Relaxed structures: Fm-3m NaBr(100) on I-42m Cu2CdGeTe4(001)

2 cells of NaBr(100) on 1 of Cu2CdGeTe4(001), with [010] along [100]; the film is strained by +4.5% and +4.5% in the plane and −1.6% along its normal. The learned potential PET-MAD placed the film on the substrate, for up to three pairs of terminations. DFT then relaxed up to 6 Å on each side of the interface, with the rest of the substrate held and the rest of the film rigid, and the same atoms of each slab alone.

The interface (14 Br, 4 Cd, 8 Cu, 4 Ge, 14 Na and 16 Te atoms), relaxed in r2SCAN+rVV10:
60
Lattice="6.1527 0 0 0 6.1527 0 0 0 56" pbc="T T F"
Cu 3.08 0.031 7.132
Te 4.927 1.585 7.173
Te 1.264 4.595 7.175
Cd 3.074 3.067 8.748
Ge 6.15 6.15 8.864
Te 1.471 1.457 10.473
Te 4.674 4.692 10.471
Cu 3.076 0 11.806
Cu 0 3.076 11.806
Te 4.527 1.626 13.146
Te 1.626 4.527 13.146
Cd 0 0 14.79
Ge 3.076 3.076 14.79
Te 1.626 1.626 16.434
Te 4.527 4.527 16.434
Cu 3.076 0 17.775
Cu 0 3.076 17.775
Te 4.702 1.45 19.115
Te 1.45 4.702 19.115
Ge 0 0 20.759
Cd 3.076 3.076 20.759
Te 1.45 1.45 22.403
Te 4.702 4.702 22.403
Cu 3.076 0 23.744
Cu 0 3.076 23.744
Te 4.528 1.632 25.075
Te 1.613 4.531 25.067
Cd 6.147 0.002 26.725
Ge 3.053 3.075 26.709
Te 4.468 4.569 28.324
Te 1.812 1.45 28.351
Cu 5.974 2.728 29.038
Br 5.009 1.832 31.31
Br 1.758 4.918 31.449
Na 1.946 1.885 31.477
Na 4.853 4.941 31.466
Br 1.888 1.854 34.343
Na 4.973 1.86 34.307
Na 1.835 4.933 34.308
Br 4.911 4.933 34.339
Na 1.864 1.858 37.233
Br 4.94 1.858 37.233
Br 1.864 4.934 37.233
Na 4.94 4.934 37.233
Br 1.864 1.858 40.13
Na 4.94 1.858 40.13
Na 1.864 4.934 40.13
Br 4.94 4.934 40.13
Na 1.864 1.858 43.027
Br 4.94 1.858 43.027
Br 1.864 4.934 43.027
Na 4.94 4.934 43.027
Br 1.863 1.855 45.915
Br 4.939 4.932 45.915
Na 4.954 1.865 45.952
Na 1.878 4.941 45.952
Na 1.869 1.858 48.77
Na 4.946 4.935 48.77
Br 4.943 1.855 48.886
Br 1.867 4.931 48.886

The strained slab of Fm-3m NaBr(100) alone (14 Br and 14 Na atoms), relaxed in r2SCAN+rVV10:
28
Lattice="6.1527 0 0 0 6.1527 0 0 0 30.72" pbc="T T F"
Br 4.949 1.86 6.604
Br 1.872 4.936 6.604
Na 1.873 1.86 6.719
Na 4.95 4.937 6.719
Na 4.947 1.86 9.54
Na 1.871 4.936 9.54
Br 1.87 1.86 9.576
Br 4.946 4.937 9.576
Na 1.868 1.861 12.464
Br 4.944 1.861 12.464
Br 1.868 4.937 12.464
Na 4.944 4.937 12.464
Br 1.868 1.861 15.361
Na 4.944 1.861 15.361
Na 1.868 4.937 15.361
Br 4.944 4.937 15.361
Na 1.868 1.861 18.258
Br 4.944 1.861 18.258
Br 1.868 4.937 18.258
Na 4.944 4.937 18.258
Br 1.867 1.858 21.146
Br 4.943 4.935 21.146
Na 4.958 1.867 21.183
Na 1.882 4.944 21.183
Na 1.873 1.861 24.001
Na 4.95 4.938 24.001
Br 4.947 1.858 24.116
Br 1.871 4.934 24.116
